Relaxed surfaces of Ba2SrSi4 (P42/mnm)

Miller indices refer to the conventional cell with roughly a = 8.4 Å, c = 11.7 Å. A slab's termination, or an adsorbate's site, needn't be the most stable one. Unless it was free, the lattice is the bulk crystal's, which may come from another functional.

A (111) slab (16 Ba, 32 Si and 8 Sr atoms), relaxed in r2SCAN:
56
Lattice="11.9747 0 0 5.9873 13.1262 0 0 0 26.4564" pbc="T T F"
Ba 7.672 2.026 8.16
Ba 12.035 4.169 8.769
Ba 12.008 8.63 9.149
Si 12.198 12.494 9.231
Ba 5.981 6.03 9.454
Si 8.499 8.28 9.485
Sr 15.174 11.488 9.48
Sr 8.924 11.71 9.466
Si 15.448 8.262 9.601
Si 9.664 6.16 9.73
Si 1.147 1.347 9.896
Si 10.76 1.329 9.886
Si 14.325 6.152 9.852
Si 5.995 12.427 10.406
Si 6.106 2.875 10.72
Si 4.939 0.786 10.76
Si 7.269 0.675 11.082
Si 9.583 9.221 11.471
Ba 6.016 9.409 11.498
Sr 3.025 3.575 11.604
Si 8.416 7.113 11.574
Si 14.421 9.187 11.625
Si 11.923 2.459 11.74
Si 3.624 7.082 11.677
Sr 9.017 3.735 11.787
Ba 12.004 6.716 12.432
Ba 11.994 11.094 12.468
Ba 7.922 12.868 13.238
Ba 16.027 12.856 13.218
Ba 5.968 1.504 13.988
Ba 5.958 5.881 14.024
Sr 8.945 8.863 14.67
Si 6.039 10.138 14.716
Si 3.541 3.41 14.831
Si 14.338 5.515 14.779
Si 9.546 5.484 14.882
Sr 14.937 9.022 14.853
Ba 11.946 3.189 14.958
Si 8.379 3.376 14.986
Si 10.693 11.922 15.375
Si 11.856 9.722 15.736
Si 13.023 11.811 15.696
Si 11.967 0.17 16.05
Si 3.637 6.446 16.604
Si 7.202 11.269 16.571
Si 16.815 11.251 16.56
Si 8.298 6.438 16.726
Si 2.514 4.335 16.856
Sr 9.038 0.887 16.99
Sr 2.788 1.109 16.976
Si 9.463 4.317 16.971
Ba 11.981 6.567 17.002
Si 5.764 0.103 17.225
Ba 5.954 3.967 17.307
Ba 5.927 8.429 17.687
Ba 10.29 10.572 18.296

A (111) slab (16 Ba, 32 Si and 8 Sr atoms), relaxed in r2SCAN with the first 22 atoms held:
56
Lattice="11.9747 0 0 5.9873 13.1262 0 0 0 25.5557" pbc="T T F"
Si 3.587 7.118 10.729
Si 8.388 7.118 10.729
Si 11.975 2.389 10.981
Sr 2.994 3.7 10.995
Sr 8.981 3.7 10.995
Ba 11.975 6.765 11.418
Ba 11.975 11.104 11.427
Ba 7.959 12.862 12.327
Ba 15.99 12.862 12.327
Ba 5.987 1.493 13.228
Ba 5.987 5.833 13.237
Sr 8.981 8.897 13.66
Sr 14.968 8.897 13.66
Si 5.987 10.209 13.673
Si 9.574 5.479 13.926
Si 14.375 5.479 13.926
Ba 11.975 3.176 14.091
Si 3.579 3.378 14.195
Si 8.395 3.378 14.195
Si 10.777 11.767 14.464
Si 13.172 11.767 14.464
Si 11.975 9.674 14.716
Ba 11.975 4.098 7.893
Ba 11.975 8.602 8.154
Si 11.975 12.749 8.392
Ba 5.987 5.89 8.496
Sr 8.916 11.769 8.538
Sr 15.033 11.769 8.538
Si 8.471 8.214 8.59
Si 15.478 8.214 8.59
Si 9.66 6.134 8.937
Si 14.289 6.134 8.937
Si 1.194 1.356 9.125
Si 10.78 1.356 9.125
Si 5.987 12.444 9.541
Si 5.987 2.93 10.011
Si 4.787 0.846 10.107
Si 7.187 0.846 10.107
Si 9.553 9.239 10.523
Si 14.396 9.239 10.523
Ba 5.987 9.395 10.473
Si 11.975 0.164 15.256
Si 7.184 11.217 15.559
Si 16.765 11.217 15.559
Si 3.607 6.515 15.768
Si 8.368 6.515 15.768
Sr 2.896 0.985 16.077
Sr 9.078 0.985 16.077
Si 2.469 4.395 16.094
Si 9.505 4.395 16.094
Ba 11.975 6.583 16.125
Si 11.975 12.908 16.37
Ba 5.987 4.033 16.533
Ba 5.987 8.407 16.731
Ba 9.938 10.283 17.278
Ba 14.011 10.283 17.278

A (101) slab (16 Ba, 32 Si and 8 Sr atoms), relaxed in r2SCAN:
56
Lattice="8.4674 0 0 0 14.4273 0 0 0 28.1337" pbc="T T F"
Si 6.895 6.801 7.99
Si 5.806 14.015 7.99
Ba 8.321 1.662 8.158
Ba 4.381 8.875 8.158
Si 6.874 4.47 8.539
Si 5.827 11.683 8.539
Sr 4.523 2.506 9.083
Sr 8.178 9.72 9.083
Si 5.036 5.858 9.204
Si 7.665 13.071 9.204
Ba 1.372 5.665 9.701
Ba 2.862 12.879 9.701
Si 6.057 0.027 10.382
Si 6.644 7.241 10.382
Si 1.796 2.342 10.784
Si 2.437 9.556 10.784
Si 3.399 3.788 11.943
Ba 7.061 4.017 11.906
Si 0.834 11.002 11.943
Ba 5.64 11.23 11.906
Sr 4.207 7.184 12.337
Sr 0.027 14.398 12.337
Ba 4.271 0.695 12.94
Ba 8.43 7.909 12.94
Si 1.74 5.192 13.069
Si 2.494 12.406 13.069
Si 1.659 2.776 13.212
Si 2.575 9.99 13.212
Si 6.809 1.712 14.922
Si 5.892 8.926 14.922
Si 5.974 6.509 15.065
Si 6.727 13.723 15.065
Ba 4.197 3.793 15.193
Ba 0.037 11.007 15.193
Sr 8.441 4.517 15.796
Sr 4.26 11.731 15.796
Ba 1.406 0.472 16.228
Si 5.068 0.7 16.191
Ba 2.827 7.685 16.228
Si 7.633 7.914 16.191
Si 6.671 2.146 17.35
Si 6.03 9.36 17.35
Si 2.41 4.461 17.752
Si 1.824 11.675 17.752
Ba 5.606 6.037 18.432
Ba 7.095 13.25 18.432
Si 0.803 5.844 18.93
Si 3.431 13.058 18.93
Sr 3.944 1.982 19.051
Sr 0.29 9.195 19.051
Si 1.594 0.019 19.595
Si 2.64 7.232 19.595
Ba 0.147 2.827 19.976
Ba 4.087 10.04 19.976
Si 2.661 4.9 20.144
Si 1.572 12.114 20.144

A (110) slab (16 Ba, 32 Si and 8 Sr atoms), relaxed in r2SCAN with the first 26 atoms held:
56
Lattice="11.6812 0 0 0 11.9747 0 0 0 27.3462" pbc="T T F"
Ba 1.975 0 11.487
Ba 9.707 0 11.487
Ba 5.841 1.972 11.487
Si 1.747 3.579 11.487
Si 9.934 3.579 11.487
Ba 3.866 5.987 11.487
Ba 7.815 5.987 11.487
Si 1.747 8.395 11.487
Si 9.934 8.395 11.487
Ba 5.841 10.003 11.487
Si 0 2.4 12.684
Si 0 9.574 12.684
Ba 0 5.987 13.459
Si 4.094 0 13.895
Si 7.588 0 13.895
Si 5.841 4.79 13.887
Si 5.841 7.185 13.887
Sr 2.92 2.994 14.481
Sr 8.761 2.994 14.481
Sr 2.92 8.981 14.481
Sr 8.761 8.981 14.481
Si 5.841 1.197 15.074
Si 4.094 5.987 15.066
Si 7.588 5.987 15.066
Si 5.841 10.777 15.074
Ba 0 0 15.502
Si 5.841 1.188 7.424
Si 5.841 10.787 7.424
Si 3.96 5.987 8
Si 7.721 5.987 8
Sr 3.246 3.012 8.53
Sr 8.435 3.012 8.53
Sr 3.246 8.962 8.53
Sr 8.435 8.962 8.53
Si 5.841 4.827 9.04
Si 5.841 7.148 9.04
Si 4.635 0 9.149
Si 7.047 0 9.149
Ba 0 5.987 9.624
Si 0 2.43 10.244
Si 0 9.545 10.244
Si 0 3.598 16.205
Si 0 8.377 16.205
Ba 5.841 3.872 17.148
Ba 5.841 8.103 17.148
Ba 3.841 0 17.423
Ba 7.841 0 17.423
Si 1.761 2.408 17.375
Si 9.92 2.408 17.375
Si 1.761 9.567 17.375
Si 9.92 9.567 17.375
Ba 1.965 5.987 17.666
Ba 9.716 5.987 17.666
Si 0 3.501 18.618
Si 0 8.473 18.618
Ba 0 0 19.153

A (221) slab (32 Ba, 64 Si and 16 Sr atoms), relaxed in r2SCAN with the first 42 atoms held:
112
Lattice="11.9747 0 0 5.9873 24.1173 0 0 0 28.8612" pbc="T T F"
Ba 5.987 7.916 12.22
Si 2.408 8.137 12.277
Si 9.567 8.137 12.277
Si 5.987 17.777 12.261
Si 9.567 11.521 13.144
Si 14.383 11.521 13.144
Si 5.987 1.881 13.159
Ba 5.987 11.742 13.2
Sr 2.994 0.599 13.435
Sr 8.981 0.599 13.435
Si 1.197 3.575 13.586
Si 10.777 3.575 13.586
Ba 11.975 13.574 13.67
Ba 11.975 21.634 13.7
Si 3.587 9.532 13.87
Si 8.388 9.532 13.87
Si 5.987 5.266 14.027
Ba 4.015 15.487 14.16
Ba 7.959 15.487 14.16
Si 11.975 1.59 14.294
Si 8.388 21.442 14.45
Si 15.561 21.442 14.45
Ba 11.975 9.339 14.621
Si 4.79 3.281 14.735
Si 7.185 3.281 14.735
Ba 11.975 17.4 14.65
Sr 2.994 6.257 14.885
Sr 8.981 6.257 14.885
Ba 5.987 19.232 15.12
Si 11.975 4.975 15.161
Si 9.567 19.452 15.176
Si 14.383 19.452 15.176
Si 9.567 22.837 16.044
Si 14.383 22.837 16.044
Si 5.987 13.197 16.059
Ba 5.987 23.057 16.1
Sr 2.994 11.915 16.335
Sr 8.981 11.915 16.335
Si 10.777 14.891 16.486
Si 13.172 14.891 16.486
Ba 5.987 0.772 16.57
Ba 5.987 8.832 16.6
Ba 5.987 23.027 8.29
Si 9.497 22.884 8.741
Si 14.452 22.884 8.74
Ba 5.987 18.743 8.889
Ba 11.975 20.639 9.127
Si 8.319 20.94 9.536
Si 15.63 20.94 9.536
Ba 5.987 0.394 10.129
Si 2.44 0.223 10.364
Si 9.535 0.222 10.364
Si 11.974 14.377 10.358
Sr 8.898 13.569 10.666
Sr 15.051 13.57 10.665
Si 4.803 16.338 10.681
Si 7.172 16.338 10.681
Ba 11.975 2.191 10.816
Ba 11.975 10.457 10.982
Si 11.974 17.974 11.095
Si 9.564 22.303 11.08
Si 14.385 22.302 11.08
Si 3.558 10.126 11.53
Si 8.417 10.126 11.53
Si 5.987 14.441 11.547
Ba 3.855 4.057 11.582
Ba 8.119 4.057 11.582
Ba 11.975 6.138 11.799
Si 10.788 15.991 11.762
Si 13.161 15.991 11.762
Sr 9.022 18.902 11.847
Sr 14.927 18.902 11.848
Ba 5.987 22.081 11.872
Si 8.423 20.856 16.826
Si 15.526 20.855 16.826
Ba 2.077 2.73 16.869
Ba 9.898 2.73 16.868
Si 5.987 16.545 16.939
Si 11.975 12.842 17.187
Si 2.362 8.597 17.403
Si 9.613 8.597 17.403
Ba 11.975 20.747 17.411
Ba 5.987 4.578 17.477
Sr 8.9 17.531 17.538
Sr 15.05 17.532 17.538
Si 4.794 14.582 17.692
Si 7.18 14.582 17.692
Si 3.571 6.595 18.023
Si 8.403 6.595 18.023
Ba 11.975 6.379 18.106
Si 11.975 16.398 18.102
Si 11.974 0.96 18.889
Si 3.609 9.984 18.953
Si 8.366 9.984 18.953
Sr 8.986 23.584 19.221
Sr 14.964 23.584 19.22
Ba 11.975 10.151 19.265
Si 4.826 2.095 19.431
Si 7.149 2.094 19.432
Ba 5.987 12.059 19.442
Si 11.975 3.269 19.496
Ba 9.932 14.05 19.542
Ba 14.018 14.05 19.542
Si 2.493 7.956 19.723
Si 9.482 7.956 19.723
Si 5.987 0.021 19.969
Ba 5.987 7.61 20.227
Sr 2.971 4.452 20.505
Sr 9.004 4.452 20.505
Si 5.987 3.731 20.829
Si 1.179 1.673 20.883
Si 10.796 1.674 20.883
